Relaxed structures: PdAuAg

The outermost plane of Ag on both faces of a (100) film of PdAuAg was replaced by Mg, Cu or Cd. The film has 24 atoms in its cell. They relaxed, at the in-plane lattice that an earlier step gave it.

A (100) film of PdAuAg, about 9 Å thick (on the ordered crystal's own axes), relaxed in PBEsol:
24
Lattice="8.4789 0 0 0 4.8973 0 0 0 19.9139" pbc="T T F"
Ag 0.022 1.644 6.428
Ag 5.667 1.636 6.434
Au 2.87 1.642 6.468
Au 1.44 4.075 6.516
Pd 4.239 4.082 6.57
Pd 7.084 4.094 6.59
Ag 1.435 0.817 8.79
Ag 4.257 0.822 8.806
Au 7.105 0.834 8.796
Pd 0.008 3.257 8.803
Pd 2.847 3.261 8.817
Au 5.667 3.257 8.82
Au 1.428 2.435 11.094
Pd 4.248 2.435 11.111
Pd 7.087 2.431 11.097
Ag 0.018 4.87 11.108
Au 2.865 4.858 11.118
Ag 5.674 4.874 11.124
Pd -0.001 1.61 13.344
Pd 2.845 1.598 13.323
Au 5.679 1.617 13.398
Au 7.109 4.05 13.446
Ag 4.261 4.047 13.486
Ag 1.427 4.056 13.48

A (100) film of PdAuAg, about 9 Å thick (on the ordered crystal's own axes), with Mg for the outermost Ag, relaxed in PBEsol:
24
Lattice="8.4789 0 0 0 4.8973 0 0 0 20.059" pbc="T T F"
Mg 5.574 1.643 6.444
Mg 0.096 1.661 6.493
Au 2.861 1.652 6.564
Au 1.45 4.096 6.599
Pd 7.093 4.09 6.627
Pd 4.24 4.09 6.665
Au 7.105 0.842 8.793
Pd 0.016 3.237 8.846
Ag 1.442 0.803 8.898
Ag 4.249 0.811 8.905
Au 5.672 3.238 8.86
Pd 2.843 3.254 8.918
Pd 7.083 2.437 11.141
Au 1.432 2.454 11.199
Pd 4.255 2.455 11.213
Ag 0.01 4.881 11.154
Ag 5.682 4.889 11.161
Au 2.865 4.85 11.266
Pd 0.001 1.602 13.394
Pd 2.853 1.602 13.432
Au 5.689 1.596 13.46
Au 7.1 4.039 13.495
Mg 1.335 4.049 13.615
Mg 4.335 4.031 13.566

A (100) film of PdAuAg, about 9 Å thick (on the ordered crystal's own axes), with Cu for the outermost Ag, relaxed in PBEsol:
24
Lattice="8.4789 0 0 0 4.8973 0 0 0 20.059" pbc="T T F"
Au 2.89 1.651 6.57
Au 1.399 4.076 6.612
Cu 5.67 1.645 6.75
Cu 0.006 1.674 6.747
Pd 4.275 4.094 6.66
Pd 7.081 4.095 6.673
Au 7.104 0.834 8.841
Ag 1.438 0.821 8.865
Ag 4.255 0.818 8.893
Pd 0.007 3.248 8.878
Au 5.667 3.25 8.893
Pd 2.848 3.27 8.894
Au 1.428 2.442 11.165
Pd 4.246 2.444 11.181
Pd 7.087 2.421 11.165
Ag 0.016 4.873 11.166
Au 2.865 4.858 11.218
Ag 5.678 4.871 11.194
Cu 1.43 4.047 13.309
Cu 4.246 4.018 13.312
Pd 0.035 1.598 13.399
Pd 2.842 1.597 13.386
Au 5.639 1.616 13.447
Au 7.129 4.041 13.489

A (100) film of PdAuAg, about 9 Å thick (on the ordered crystal's own axes), with Cd for the outermost Ag, relaxed in PBEsol:
24
Lattice="8.4789 0 0 0 4.8973 0 0 0 20.059" pbc="T T F"
Cd 5.628 1.648 6.326
Cd 0.026 1.671 6.392
Au 2.855 1.657 6.546
Au 1.459 4.102 6.583
Pd 4.245 4.091 6.644
Pd 7.092 4.12 6.634
Ag 1.434 0.813 8.877
Ag 4.26 0.823 8.878
Au 7.104 0.831 8.856
Pd 0.018 3.247 8.863
Au 5.674 3.246 8.874
Pd 2.846 3.266 8.901
Au 1.435 2.446 11.185
Pd 4.258 2.445 11.196
Pd 7.085 2.426 11.158
Ag 0.021 4.868 11.181
Au 2.864 4.86 11.203
Ag 5.674 4.878 11.182
Pd 0.006 1.6 13.415
Pd 2.852 1.571 13.425
Au 5.698 1.59 13.476
Au 7.094 4.035 13.513
Cd 1.388 4.043 13.733
Cd 4.265 4.021 13.667
